Relaxed point defects in Y4O3I4 (Pmm2)

Each is one defect in a periodic cell, named by the atoms that it adds and removes. Nearby atoms may have rearranged, and its site needn't be the most stable one. Unless it was free, the lattice is the bulk crystal's, which may come from another functional.

One interstitial I atom (I21O15Y20, charge +2, atomic moments summing to 0.6 μB), loosely relaxed in r2SCAN+rVV10:
56
Lattice="7.7834 -7.8023 0 7.7834 0 -9.1707 3.8917 7.8023 9.1707" pbc="T T T"
I 13.762 -5.91 -7.285
I 9.781 -2.016 -7.274
I 11.904 -0.254 -4.263
I 7.81 -0.212 -4.24
I 15.572 -4.055 -4.07
I 3.943 -0.058 -4.065
I 7.84 -4.064 -4.037
I 11.712 -4.029 -4.046
Y 9.924 1.462 -2.845
Y 9.775 -2.123 -2.298
Y 5.891 -2.011 -2.263
Y 13.722 1.859 -2.272
Y 9.757 -6.001 -2.22
Y 13.672 -2.04 -2.151
Y 5.813 1.922 -2.204
Y 17.497 -1.961 -2.097
O 9.77 -0.084 -1.292
O 7.843 -2.102 -1.162
O 11.818 1.908 -1.198
O 7.841 -5.919 -1.083
O 3.971 -2.065 -1.129
O 11.68 -2.063 -1.115
O 1.982 -0.132 -1.06
O 13.674 -0.064 -1.098
O 5.955 -0.017 -1.123
O 3.898 1.882 -1.077
O 15.654 1.957 -1.129
O 17.558 -0.072 -1.038
O 11.668 5.622 -1.014
O 13.659 -3.969 -0.941
O 15.537 -1.951 -0.878
I 9.217 3.139 -0.721
Y 7.904 -0.185 -0.066
Y 11.685 -0.028 -0.104
Y 4.009 -3.952 0.036
Y 7.801 -4.01 0.022
Y 11.591 -3.99 0.033
Y 3.961 -0.104 -0.023
Y 15.612 0.085 0.046
Y 11.734 7.705 0.037
Y 11.983 3.739 0.16
Y 7.186 4.408 0.705
I 9.631 -2.186 1.812
I 5.881 -2.005 1.816
I 2.065 1.816 1.898
I 6.037 1.851 1.913
I 13.877 1.985 1.921
I 9.692 5.773 2.029
I 13.265 -1.653 2.206
I 10.12 1.469 2.155
I 7.902 -0.157 5.125
I 3.909 3.788 5.109
I 7.83 3.829 5.11
I 11.711 -0.18 5.23
Y 9.808 1.857 6.934
Y 5.871 5.749 6.993

Y in place of one O atom (I20O14Y21, charge +1, atomic moments summing to 1.6 μB), relaxed in r2SCAN+rVV10:
55
Lattice="7.7834 -7.8023 0 7.7834 0 -9.1707 3.8917 7.8023 9.1707" pbc="T T T"
Y 11.669 -3.883 -9.144
I 13.603 -5.896 -7.308
I 9.739 -1.894 -7.321
I 3.942 0.001 -4.142
I 7.824 0.004 -4.082
I 11.63 -0.013 -4.064
I 15.407 -3.977 -3.971
I 11.646 -3.871 -4.011
I 7.772 -3.848 -4.003
Y 9.722 -1.911 -2.393
Y 17.502 -1.936 -2.346
Y 5.834 1.913 -2.318
Y 9.732 1.989 -2.265
Y 9.729 -5.873 -2.238
Y 5.867 -1.918 -2.22
Y 13.572 -1.895 -2.211
Y 13.646 1.993 -2.224
O 7.757 -5.857 -1.174
O 11.689 -5.852 -1.173
O 15.558 -1.983 -1.171
O 17.5 -0.019 -1.185
O 11.66 5.813 -1.181
O 3.913 -1.985 -1.119
O 1.951 -0.006 -1.11
O 5.809 0.013 -1.148
O 13.652 0.034 -1.126
O 7.805 2.021 -1.149
O 11.649 2.04 -1.124
O 15.589 2.023 -1.108
O 7.904 -1.948 -1
O 11.552 -1.944 -0.992
Y 15.6 0.004 -0.061
Y 7.581 -4.025 -0.038
Y 11.868 -4.013 -0.035
Y 3.873 -0.007 -0.034
Y 7.645 0.156 0.007
Y 11.81 0.17 0.025
Y 7.805 3.937 -0.021
Y 11.657 3.95 0.015
Y 9.721 -2.005 0.651
I 13.543 -1.933 1.838
I 9.732 1.88 1.809
I 1.943 2.098 1.794
I 9.706 5.828 1.83
I 5.955 -1.961 1.861
I 5.843 1.971 1.884
I 13.631 2.023 1.863
I 9.739 -1.924 3.386
I 7.613 0.17 5.101
I 11.843 0.164 5.098
I 7.82 3.956 5.124
I 4.042 3.791 5.193
Y 9.693 1.92 6.864
Y 5.857 5.869 6.919
Y 11.656 -0.024 9.095

Y in place of one O atom (I20O14Y21, charge +3), loosely relaxed in r2SCAN+rVV10:
55
Lattice="7.7834 -7.8023 0 7.7834 0 -9.1707 3.8917 7.8023 9.1707" pbc="T T T"
I 13.619 -5.846 -7.284
I 9.678 -1.834 -7.302
I 3.864 -0.019 -4.199
I 7.868 -0.069 -4.132
I 15.547 -3.862 -4.041
I 11.66 0.019 -4.047
I 11.729 -3.872 -3.91
I 7.803 -3.842 -3.904
Y 5.685 -1.943 -2.436
Y 5.996 1.75 -2.415
Y 9.794 -1.905 -2.31
Y 17.474 -1.91 -2.25
Y 9.765 1.998 -2.279
Y 9.749 -5.922 -2.193
Y 13.622 -1.821 -2.237
Y 13.581 2.027 -2.204
O 4.039 1.778 -1.265
O 3.875 -2.023 -1.198
O 5.967 -0.167 -1.201
O 7.861 1.939 -1.162
O 7.749 -5.842 -1.145
O 15.502 -1.968 -1.097
O 1.953 -0.011 -1.07
O 17.464 0.022 -1.129
O 13.569 0.057 -1.058
O 11.641 2.072 -1.089
O 15.542 2.054 -1.098
O 11.629 5.847 -1.137
O 11.571 -1.998 -0.898
O 8.311 -2.05 -0.659
Y 12.171 -4.154 -0.315
Y 7.459 -3.996 -0.06
Y 3.961 -0.097 -0.069
Y 19.414 -0.003 -0.029
Y 15.559 0.056 -0.016
Y 7.843 3.891 -0.045
Y 15.479 3.922 0.043
Y 7.811 0.035 0.051
Y 11.738 0.211 0.097
Y 11.66 4 0.06
Y 10.121 -2.702 0.776
I 5.767 -2.025 1.84
I 5.914 1.854 1.831
I 2.026 2.255 1.806
I 9.804 2.282 1.809
I 13.212 -2.098 1.929
I 13.649 1.98 1.921
I 9.578 5.953 1.853
I 9.298 -0.956 2.69
I 11.713 0.106 5.1
I 3.859 3.943 5.126
I 7.738 3.889 5.057
I 7.563 0.134 5.246
Y 9.665 1.909 6.885
Y 5.784 5.884 6.906

Y in place of one O atom (I20O14Y21, charge -1, atomic moments summing to 1.5 μB), loosely relaxed in r2SCAN+rVV10:
55
Lattice="7.7834 -7.8023 0 7.7834 0 -9.1707 3.8917 7.8023 9.1707" pbc="T T T"
I 13.579 -5.897 -7.302
I 9.722 -1.941 -7.333
I 3.948 0.003 -4.117
I 7.801 0.011 -4.13
I 11.641 -0.007 -4.111
I 15.371 -3.979 -3.997
I 11.633 -3.871 -4.019
I 7.773 -3.844 -3.992
Y 9.722 -1.852 -2.366
Y 17.493 -1.947 -2.36
Y 5.855 1.914 -2.285
Y 9.729 2.004 -2.326
Y 9.738 -5.842 -2.207
Y 5.903 -1.909 -2.186
Y 13.531 -1.899 -2.202
Y 13.622 1.984 -2.202
O 7.755 -5.874 -1.173
O 15.552 -1.975 -1.192
O 17.493 -0.021 -1.182
O 3.913 1.929 -1.166
O 7.836 2.034 -1.162
O 11.659 5.817 -1.201
O 3.913 -1.981 -1.113
O 1.956 -0.012 -1.101
O 5.833 0.013 -1.118
O 13.625 0.031 -1.117
O 15.577 2.015 -1.105
O 11.622 2.052 -1.139
O 7.896 -1.956 -1.004
O 11.56 -1.953 -1.003
Y 15.573 -0.007 -0.076
Y 7.567 -4.031 -0.024
Y 11.905 -4.018 -0.025
Y 3.895 -3.882 0.015
Y 3.893 -0.011 -0.028
Y 7.747 0.156 0.01
Y 11.71 0.16 0.016
Y 7.799 3.948 -0.04
Y 11.633 3.953 -0.001
Y 9.727 -2.109 0.688
I 13.59 -1.94 1.829
I 1.94 1.988 1.809
I 9.739 1.994 1.823
I 9.72 5.875 1.823
I 5.907 -1.963 1.855
I 5.864 1.957 1.889
I 13.62 2.004 1.85
I 9.744 -1.901 3.422
I 7.618 0.202 5.104
I 11.859 0.174 5.096
I 7.832 3.966 5.139
I 4.083 3.8 5.169
Y 9.694 1.924 6.874
Y 5.865 5.874 6.92
Y 11.658 -0.027 9.087

Y in place of one O atom (I20O14Y21, charge -3), loosely relaxed in r2SCAN+rVV10:
55
Lattice="7.7834 -7.8023 0 7.7834 0 -9.1707 3.8917 7.8023 9.1707" pbc="T T T"
I 9.811 -1.934 -7.327
I 13.619 -5.823 -7.222
I 11.547 -3.869 -4.169
I 15.595 -3.845 -4.222
I 3.764 -0.151 -4.216
I 7.877 -0.087 -4.163
I 7.746 -3.928 -4.037
I 11.687 -0.028 -3.976
Y 5.721 1.828 -3.11
Y 9.775 -5.856 -2.247
Y 9.726 -1.963 -2.194
Y 5.87 -1.892 -2.229
Y 13.583 1.906 -2.161
Y 13.703 -2.133 -2.054
Y 17.512 -1.963 -2.122
Y 9.574 1.963 -2.117
O 7.835 -5.812 -1.111
O 11.726 -5.815 -1.145
O 3.924 -1.97 -1.123
O 7.793 -2.018 -1.113
O 11.669 -1.995 -1.065
O 1.974 0.001 -1.101
O 5.89 0.051 -1.105
O 15.54 1.995 -1.077
O 15.635 -1.917 -0.985
O 9.72 -0.011 -1.037
O 13.628 -0.02 -1.02
O 17.543 0.018 -1.035
O 11.657 1.994 -1.019
O 11.703 5.81 -1.035
Y 6.279 2.358 -0.636
Y 7.818 -7.781 -0.015
Y 3.947 -3.891 0.026
Y 7.767 -3.921 0.029
Y 3.935 0.021 -0.046
Y 11.676 -0.009 0.004
Y 15.577 0.032 0.037
Y 11.503 -3.865 0.064
Y 7.88 -0.114 0.144
Y 11.687 3.892 0.091
Y 8.072 4.062 0.377
I 5.863 -1.998 1.862
I 13.625 -1.906 1.948
I 1.896 1.943 1.876
I 13.642 1.991 1.91
I 9.766 -1.946 1.971
I 9.802 1.936 2.032
I 9.863 5.961 2.021
I 5.68 1.782 2.228
I 11.645 -0.047 5.15
I 7.797 -0.025 5.186
I 3.864 3.877 5.232
I 7.77 3.857 5.177
Y 9.733 1.981 7.014
Y 5.84 5.833 6.993

Y in place of one O atom (I20O14Y21, charge +2, atomic moments summing to 0.9 μB), loosely relaxed in r2SCAN+rVV10:
55
Lattice="7.7834 -7.8023 0 7.7834 0 -9.1707 3.8917 7.8023 9.1707" pbc="T T T"
I 13.566 -5.847 -7.278
I 9.714 -1.881 -7.315
I 15.558 -3.87 -4.064
I 3.913 -0.014 -4.148
I 7.856 -0.036 -4.121
I 11.647 0.003 -4.074
I 7.785 -3.852 -3.94
I 11.701 -3.879 -3.926
Y 5.959 1.808 -2.376
Y 5.81 -1.925 -2.31
Y 9.755 -1.909 -2.274
Y 17.489 -1.915 -2.27
Y 9.755 1.98 -2.275
Y 13.593 -1.842 -2.238
Y 13.568 1.992 -2.212
Y 9.748 -5.869 -2.148
O 7.713 -5.867 -1.158
O 3.908 -2.001 -1.16
O 15.518 -1.96 -1.15
O 5.934 -0.08 -1.156
O 4.023 1.854 -1.204
O 7.847 1.968 -1.151
O 11.656 5.842 -1.159
O 1.964 0.006 -1.06
O 13.552 0.032 -1.08
O 17.457 0.005 -1.141
O 11.628 2.036 -1.094
O 15.527 2.023 -1.111
O 8.059 -2.029 -0.851
O 11.516 -2.004 -0.877
Y 12.181 -4.088 -0.189
Y 7.358 -4.031 -0.083
Y 7.835 3.93 -0.053
Y 3.953 -0.057 -0.043
Y 7.788 0.048 0.049
Y 15.539 0.024 -0.022
Y 15.486 3.912 0.023
Y 11.668 3.983 0.028
Y 11.698 0.124 0.087
Y 9.867 -2.87 0.788
I 1.976 2.112 1.846
I 9.759 2.325 1.785
I 9.688 5.984 1.826
I 5.821 -2.001 1.861
I 13.54 -2.022 1.872
I 5.906 1.881 1.879
I 13.601 1.977 1.897
I 9.59 -0.904 2.654
I 11.783 0.115 5.138
I 3.886 3.942 5.108
I 7.77 3.918 5.108
I 7.594 0.094 5.177
Y 9.643 1.885 6.858
Y 5.832 5.9 6.917
Y 11.63 -0.014 9.125

Y in place of one O atom (I20O14Y21, charge -2, atomic moments summing to 0.7 μB), loosely relaxed in r2SCAN+rVV10:
55
Lattice="7.7834 -7.8023 0 7.7834 0 -9.1707 3.8917 7.8023 9.1707" pbc="T T T"
I 13.572 -5.914 -7.282
I 9.709 -1.925 -7.326
I 3.94 0.002 -4.116
I 7.808 -0.005 -4.115
I 11.644 0.013 -4.102
I 15.378 -3.988 -4.016
I 7.764 -3.853 -4.015
I 11.623 -3.877 -4.043
Y 9.722 -1.882 -2.378
Y 17.497 -1.941 -2.37
Y 5.853 1.924 -2.268
Y 9.731 2.006 -2.31
Y 9.736 -5.837 -2.198
Y 5.897 -1.905 -2.189
Y 13.545 -1.901 -2.209
Y 13.624 1.987 -2.198
O 7.762 -5.883 -1.176
O 15.575 -1.966 -1.203
O 17.496 -0.016 -1.171
O 3.893 1.911 -1.174
O 7.841 2.03 -1.161
O 11.655 5.819 -1.189
O 3.905 -1.971 -1.115
O 1.948 -0.018 -1.092
O 5.827 0.01 -1.108
O 13.639 0.032 -1.119
O 11.628 2.047 -1.134
O 15.573 2.016 -1.095
O 7.904 -1.951 -1.021
O 11.553 -1.946 -1.029
Y 12.005 -4.006 -0.071
Y 15.578 -0.011 -0.076
Y 7.785 3.953 -0.05
Y 7.5 -4.034 -0.026
Y 3.903 -3.872 0.014
Y 3.885 -0.003 -0.027
Y 7.741 0.139 0.014
Y 11.726 0.139 0.02
Y 11.618 3.948 0.001
Y 9.738 -2.172 0.66
I 13.604 -1.91 1.847
I 9.745 1.968 1.839
I 1.931 2.055 1.786
I 9.728 5.857 1.834
I 5.886 -1.96 1.867
I 5.853 1.95 1.908
I 13.616 2.013 1.855
I 9.737 -1.891 3.405
I 7.621 0.217 5.117
I 11.868 0.175 5.116
I 7.829 3.966 5.133
I 4.085 3.807 5.164
Y 9.693 1.938 6.888
Y 5.859 5.869 6.927
Y 11.657 -0.021 9.09

Y in place of one O atom (I20O14Y21, charge +4, atomic moments summing to 0.5 μB), loosely relaxed in r2SCAN+rVV10:
55
Lattice="7.7834 -7.8023 0 7.7834 0 -9.1707 3.8917 7.8023 9.1707" pbc="T T T"
Y 11.663 -3.897 -9.113
I 13.555 -5.747 -7.287
I 9.784 -1.996 -7.281
I 7.816 -3.95 -4.105
I 11.73 -3.981 -4.06
I 3.889 -0.018 -4.106
I 7.808 -0.034 -4.091
I 11.689 -0.045 -4.112
I 15.575 -3.954 -3.955
Y 5.834 1.827 -2.557
Y 9.865 -2.087 -2.373
Y 13.674 -1.885 -2.279
Y 17.516 -1.773 -2.287
Y 9.78 1.83 -2.259
Y 13.612 1.979 -2.259
Y 9.733 -5.895 -2.237
Y 5.871 -1.994 -2.246
O 7.8 -5.813 -1.151
O 7.913 -2.24 -1.215
O 9.849 -0.116 -1.219
O 13.641 0.036 -1.163
O 11.784 -2.073 -1.135
O 3.895 -2.026 -1.142
O 15.61 -1.921 -1.109
O 1.912 -0.024 -1.147
O 17.501 0.077 -1.105
O 11.633 2.018 -1.07
O 15.547 2.061 -1.136
O 11.627 5.829 -1.08
O 6.026 -0.024 -1.035
O 4.176 1.889 -0.882
Y 8.098 -0.495 -0.063
Y 3.714 -0.194 -0.006
Y 11.759 -0.023 -0.046
Y 19.428 0.017 -0.006
Y 15.568 0.137 -0.008
Y 7.806 -4.022 0.075
Y 11.638 -3.888 0.101
Y 11.739 3.937 0.053
Y 7.881 4.273 0.264
Y 6.213 1.64 0.376
I 9.266 1.862 1.799
I 9.845 -2.044 1.947
I 13.721 -1.695 1.894
I 5.901 -1.603 1.911
I 1.859 1.855 1.851
I 13.476 2.009 1.857
I 9.852 5.925 1.968
I 5.386 2.629 2.805
I 7.798 0.023 5.043
I 11.68 -0.006 5.041
I 7.814 3.955 5.159
I 3.68 3.99 5.359
Y 9.731 1.985 6.892
Y 5.793 5.846 6.894

Y in place of one I atom (I19O15Y21, charge +2), loosely relaxed in r2SCAN+rVV10:
55
Lattice="7.7834 -7.8023 0 7.7834 0 -9.1707 3.8917 7.8023 9.1707" pbc="T T T"
I 9.743 -1.232 -7.169
I 14.336 -5.856 -7.134
Y 9.73 1.987 -6.059
I 3.955 -0.012 -4.166
I 7.774 -3.852 -4.102
I 11.734 -3.828 -4.09
I 7.86 0.065 -4.074
I 11.65 0.076 -4.067
I 15.631 -3.956 -4.006
Y 9.731 -5.846 -2.337
Y 5.818 -1.958 -2.267
Y 9.735 -1.933 -2.253
Y 5.855 1.943 -2.274
Y 13.61 -1.949 -2.199
Y 17.516 -1.929 -2.207
Y 13.639 1.941 -2.176
Y 9.726 1.935 -2.132
O 7.765 -5.807 -1.252
O 11.697 -5.795 -1.237
O 7.78 -1.987 -1.164
O 1.953 0.01 -1.244
O 5.845 0.005 -1.156
O 3.881 -1.998 -1.136
O 11.665 -1.97 -1.116
O 15.566 -2.01 -1.111
O 13.624 -0.001 -1.077
O 17.498 0.009 -1.104
O 15.588 1.994 -1.054
O 11.699 5.787 -1.118
O 9.725 -0.037 -1.032
O 7.752 1.991 -1.028
O 11.689 1.995 -1.035
Y 7.826 -3.94 -0.096
Y 11.606 -3.943 -0.068
Y 3.864 0.046 -0.133
Y 3.943 -3.872 -0.006
Y 7.747 -0.044 -0.044
Y 11.69 -0.007 0.008
Y 15.568 -0.033 -0.017
Y 7.767 3.908 0.054
Y 11.661 3.92 0.055
I 5.855 -1.946 1.814
I 9.732 5.822 1.849
I 13.598 -1.915 1.857
I 9.606 1.75 1.917
I 13.773 2.13 1.909
I 9.721 -2.6 2.045
I 5.186 1.947 2.041
I 11.657 -0.065 5.028
I 7.717 -0.056 5.079
I 7.725 3.858 5.109
I 3.852 3.84 5.153
Y 9.697 1.929 6.881
Y 5.846 5.856 6.894
Y 11.718 0.048 9.038

Y in place of one I atom (I19O15Y21, charge +4), relaxed in r2SCAN+rVV10:
55
Lattice="7.7834 -7.8023 0 7.7834 0 -9.1707 3.8917 7.8023 9.1707" pbc="T T T"
I 13.669 -5.921 -7.332
I 9.681 -1.897 -7.302
Y 7.784 -0.007 -5.543
I 15.563 -4.729 -4.209
I 7.796 -3.069 -4.218
I 4.742 0.012 -4.201
I 10.875 0.002 -4.184
I 11.678 -3.895 -3.949
Y 9.768 -5.785 -2.155
Y 17.519 -1.968 -2.222
Y 13.612 1.944 -2.215
Y 13.591 -1.989 -2.121
Y 5.811 -1.966 -2.041
Y 9.746 -1.959 -1.993
Y 5.823 1.983 -2.003
Y 9.741 1.964 -2.009
O 7.773 -5.719 -1.176
O 1.996 0.026 -1.186
O 17.497 -0.007 -1.175
O 15.572 -2.069 -1.11
O 13.589 -0.016 -1.123
O 15.551 1.988 -1.1
O 11.696 5.795 -1.124
O 3.844 -2.009 -1.046
O 7.776 -1.993 -0.98
O 11.703 -2.006 -0.967
O 5.849 -0.001 -1.002
O 9.725 0.006 -0.959
O 3.875 2.031 -0.968
O 7.781 2.003 -0.956
O 11.725 2.004 -1.038
Y 15.542 -0.018 -0.058
Y 3.884 -0.006 0.047
Y 7.754 -3.904 0.131
Y 11.707 0.017 0.108
Y 11.698 3.911 0.098
Y 15.532 3.87 0.068
Y 11.7 -3.879 0.233
Y 7.781 -0.001 0.157
Y 7.775 3.908 0.18
I 9.804 5.91 1.843
I 5.764 -2.035 1.934
I 1.874 1.902 1.877
I 13.693 1.997 1.915
I 9.727 -1.985 1.982
I 13.706 -1.901 1.954
I 5.788 1.934 1.987
I 9.765 2.01 1.959
I 11.826 0.199 5.047
I 7.629 -0.201 5.062
I 3.865 3.914 5.162
I 7.8 3.884 5.163
Y 9.691 1.938 6.921
Y 5.833 5.839 6.932
Y 11.687 0.023 9.002

Y in place of one I atom (I19O15Y21, charge -2, atomic moments summing to 1.2 μB), relaxed in r2SCAN+rVV10:
55
Lattice="7.7834 -7.8023 0 7.7834 0 -9.1707 3.8917 7.8023 9.1707" pbc="T T T"
Y 11.69 -3.9 -9.139
I 13.714 -5.838 -7.269
I 9.753 -1.961 -7.316
I 7.819 0.006 -4.156
I 7.769 -3.889 -4.059
I 15.553 -3.875 -4.057
I 3.932 -0.012 -4.098
I 11.719 -0.022 -4.114
I 11.689 -3.896 -4.048
Y 9.75 1.942 -2.293
Y 5.832 -1.955 -2.197
Y 13.595 -1.973 -2.179
Y 9.741 -1.947 -2.221
Y 17.545 -1.935 -2.193
Y 5.845 1.937 -2.23
Y 13.631 1.932 -2.213
Y 9.724 -5.811 -2.149
O 7.738 -5.816 -1.161
O 11.719 -5.806 -1.137
O 3.888 -1.995 -1.1
O 7.792 -1.955 -1.135
O 11.67 -1.999 -1.081
O 15.575 -2.01 -1.115
O 1.961 -0.001 -1.127
O 5.845 0.006 -1.105
O 9.744 -0.009 -1.094
O 13.632 -0.016 -1.086
O 17.505 -0.004 -1.076
O 7.797 1.986 -1.141
O 11.705 1.983 -1.115
O 15.567 1.981 -1.082
O 11.7 5.794 -1.109
Y 7.843 -7.74 0.014
Y 7.781 -3.915 0.03
Y 3.863 0.049 0.001
Y 7.789 0.004 -0.043
Y 11.674 -0.011 -0.027
Y 15.581 -0.022 -0.014
Y 7.802 3.872 0.015
Y 11.689 3.89 0.017
Y 11.62 -3.971 0.103
I 5.839 -1.944 1.846
I 9.72 -2.045 1.892
I 13.627 -1.968 1.86
I 5.88 1.928 1.856
I 9.767 1.907 1.875
I 13.661 1.936 1.877
I 9.732 5.828 1.858
Y 1.535 2.358 2.769
I 7.803 -0.012 5.087
I 11.685 -0.025 5.073
I 3.881 3.876 5.086
I 7.762 3.876 5.132
Y 9.719 1.935 6.945
Y 5.849 5.862 6.957

Y in place of one I atom (I19O15Y21, charge -4), relaxed in r2SCAN+rVV10:
55
Lattice="7.7834 -7.8023 0 7.7834 0 -9.1707 3.8917 7.8023 9.1707" pbc="T T T"
Y 11.665 -3.897 -9.11
I 9.724 -1.975 -7.272
I 13.636 -5.818 -7.23
Y 16.26 -3.903 -5.01
I 7.739 0.007 -4.064
I 7.75 -3.906 -4.018
I 11.64 -3.907 -4.004
I 3.874 -0.003 -4.049
I 11.634 -0.017 -4.043
Y 9.709 -5.832 -2.167
Y 5.837 -1.952 -2.179
Y 9.709 -1.955 -2.167
Y 13.659 -2.023 -2.218
Y 17.482 -2.016 -2.204
Y 13.602 1.944 -2.215
Y 5.884 2.02 -2.232
Y 9.694 2.012 -2.219
O 7.775 -5.817 -1.059
O 11.673 -5.795 -1.08
O 3.877 -1.98 -1.07
O 7.77 -1.985 -1.067
O 11.68 -2.009 -1.078
O 5.829 -0.001 -1.066
O 13.622 0.001 -1.08
O 17.491 0.034 -1.051
O 11.699 1.991 -1.071
O 15.547 2.001 -1.076
O 11.698 5.811 -1.059
O 15.55 -1.936 -1.028
O 1.941 0.012 -1.038
O 9.726 -0.034 -1.035
O 7.765 1.937 -1.044
Y 3.906 0.016 -0.018
Y 7.776 -0.005 -0.003
Y 11.682 -0.003 -0.043
Y 15.554 0.014 -0.004
Y 19.43 -0.005 -0.012
Y 7.791 3.9 -0.03
Y 11.644 3.894 0.048
Y 7.751 -3.899 0.142
Y 11.69 -3.902 0.057
I 9.715 -1.963 1.912
I 13.602 -1.957 1.905
I 5.839 -1.947 1.917
I 1.922 1.92 1.927
I 5.822 1.971 1.907
I 9.732 1.952 1.908
I 13.617 1.956 1.907
I 9.721 5.858 1.909
I 7.744 -0.064 5.093
I 11.66 0.007 5.135
I 3.804 3.89 5.127
I 7.746 3.891 5.144
Y 9.724 1.968 7.008
Y 5.818 5.855 6.986

Y in place of one I atom (I19O15Y21, charge +3, atomic moments summing to 0.6 μB), relaxed in r2SCAN+rVV10:
55
Lattice="7.7834 -7.8023 0 7.7834 0 -9.1707 3.8917 7.8023 9.1707" pbc="T T T"
I 14.407 -5.852 -7.114
I 9.738 -1.155 -7.134
Y 9.736 1.993 -5.967
I 3.957 0.005 -4.177
I 7.781 -3.865 -4.105
I 11.735 -3.827 -4.075
I 7.858 0.068 -4.074
I 15.628 -3.961 -3.994
I 11.641 0.085 -4.044
Y 9.734 -5.866 -2.361
Y 5.822 -1.957 -2.31
Y 9.741 -1.921 -2.26
Y 5.848 1.948 -2.271
Y 13.618 -1.933 -2.212
Y 17.505 -1.94 -2.226
Y 13.646 1.943 -2.184
Y 9.724 1.939 -2.076
O 7.782 -5.816 -1.228
O 11.675 -5.799 -1.201
O 3.888 -2.008 -1.161
O 7.778 -1.976 -1.183
O 1.953 0.012 -1.217
O 5.85 0.002 -1.18
O 11.672 -1.952 -1.121
O 15.565 -2.013 -1.117
O 13.629 0.005 -1.082
O 17.489 -0.001 -1.126
O 15.602 1.991 -1.069
O 11.696 5.773 -1.131
O 9.727 -0.036 -1.011
O 7.736 1.999 -1.017
O 11.698 1.999 -1.027
Y 3.897 0.001 -0.161
Y 7.769 -3.922 -0.141
Y 11.67 -3.911 -0.099
Y 3.929 -3.879 -0.026
Y 7.743 -0.044 -0.046
Y 11.706 0.003 0.02
Y 15.565 -0.035 -0.021
Y 7.767 3.924 0.07
Y 11.678 3.919 0.065
I 5.848 -1.949 1.808
I 13.589 -1.923 1.866
I 9.598 1.758 1.933
I 13.79 2.13 1.918
I 9.746 5.836 1.854
I 9.711 -2.683 2.045
I 5.089 1.949 2.056
I 11.654 -0.059 5.012
I 7.718 -0.051 5.057
I 7.728 3.858 5.098
I 3.844 3.833 5.18
Y 9.699 1.914 6.856
Y 5.846 5.857 6.883
Y 11.683 0.003 9.012

Y in place of one I atom (I19O15Y21, charge +1, atomic moments summing to 0.6 μB), loosely relaxed in r2SCAN+rVV10:
55
Lattice="7.7834 -7.8023 0 7.7834 0 -9.1707 3.8917 7.8023 9.1707" pbc="T T T"
Y 11.69 -3.901 -9.106
I 13.67 -5.889 -7.288
I 9.73 -1.784 -7.286
I 11.6 0.101 -4.167
I 15.648 -3.978 -4.105
I 7.776 -3.911 -4.05
I 11.713 -3.845 -4.068
I 3.894 -0.015 -4.117
I 7.782 -0.005 -4.12
Y 5.849 1.906 -2.273
Y 9.722 -5.859 -2.233
Y 5.829 -1.972 -2.206
Y 9.708 -1.95 -2.24
Y 13.621 -1.944 -2.229
Y 17.512 -1.921 -2.204
Y 9.706 1.923 -2.171
Y 13.638 1.94 -2.198
O 11.709 -5.815 -1.184
O 11.671 -1.96 -1.155
O 7.766 -5.817 -1.138
O 3.89 -2.011 -1.095
O 7.788 -2.013 -1.103
O 15.562 -2.011 -1.127
O 1.943 0.006 -1.133
O 5.846 -0.008 -1.113
O 9.716 -0.028 -1.073
O 13.62 -0.003 -1.111
O 17.502 -0.003 -1.092
O 7.757 1.985 -1.075
O 11.67 1.993 -1.103
O 15.564 1.996 -1.08
O 11.685 5.798 -1.116
Y 11.691 -3.925 -0.06
Y 7.802 -7.78 -0.026
Y 7.782 -3.955 0.043
Y 3.87 0.024 -0.048
Y 7.759 -0.039 -0.029
Y 11.685 -0.006 -0.024
Y 15.57 -0.005 -0.01
Y 7.76 3.902 0.034
Y 11.664 3.907 0.047
I 13.631 -1.925 1.842
I 5.869 -1.939 1.865
I 9.632 1.815 1.887
I 5.587 1.985 1.948
I 13.593 2.006 1.88
I 9.728 5.782 1.854
I 9.778 -2.219 1.952
Y 2.407 2.414 2.878
I 7.747 -0.031 5.073
I 11.65 -0.032 5.062
I 7.759 3.873 5.136
I 3.926 3.938 5.17
Y 9.715 1.938 6.945
Y 5.858 5.877 6.956

Y in place of one I atom (I19O15Y21, charge -1, atomic moments summing to 1.7 μB), loosely relaxed in r2SCAN+rVV10:
55
Lattice="7.7834 -7.8023 0 7.7834 0 -9.1707 3.8917 7.8023 9.1707" pbc="T T T"
Y 11.672 -3.894 -9.123
I 13.722 -5.852 -7.274
I 9.769 -1.907 -7.307
I 7.82 0.002 -4.161
I 15.549 -3.854 -4.066
I 3.925 -0.013 -4.111
I 11.715 -0.005 -4.129
I 7.764 -3.887 -4.044
I 11.684 -3.902 -4.041
Y 9.739 1.951 -2.274
Y 9.726 -5.831 -2.165
Y 5.833 -1.953 -2.198
Y 9.739 -1.952 -2.216
Y 13.606 -1.958 -2.193
Y 17.541 -1.929 -2.192
Y 5.847 1.93 -2.242
Y 13.637 1.935 -2.209
O 7.75 -5.815 -1.151
O 11.721 -5.808 -1.146
O 3.894 -1.996 -1.098
O 7.792 -1.968 -1.128
O 11.677 -1.998 -1.096
O 15.573 -2.009 -1.113
O 1.965 -0.002 -1.129
O 5.847 0.004 -1.11
O 9.743 -0.009 -1.107
O 13.632 -0.009 -1.093
O 17.507 -0.005 -1.077
O 7.789 1.987 -1.128
O 11.703 1.995 -1.119
O 15.573 1.991 -1.071
O 11.699 5.782 -1.11
Y 7.84 -7.755 0.007
Y 7.819 -3.926 0.041
Y 3.873 0.045 -0.008
Y 7.79 -0.003 -0.042
Y 11.675 -0.007 -0.031
Y 15.581 -0.018 -0.011
Y 7.813 3.878 0.023
Y 11.685 3.891 0.033
Y 11.621 -3.962 0.062
I 9.758 -2.06 1.889
I 13.632 -1.957 1.855
I 5.859 -1.947 1.85
I 5.85 1.947 1.853
I 9.747 1.889 1.865
I 13.66 1.957 1.872
I 9.739 5.819 1.862
Y 1.443 2.26 2.827
I 7.791 -0.02 5.07
I 11.698 -0.025 5.076
I 3.883 3.902 5.09
I 7.76 3.888 5.14
Y 9.721 1.93 6.953
Y 5.849 5.862 6.959
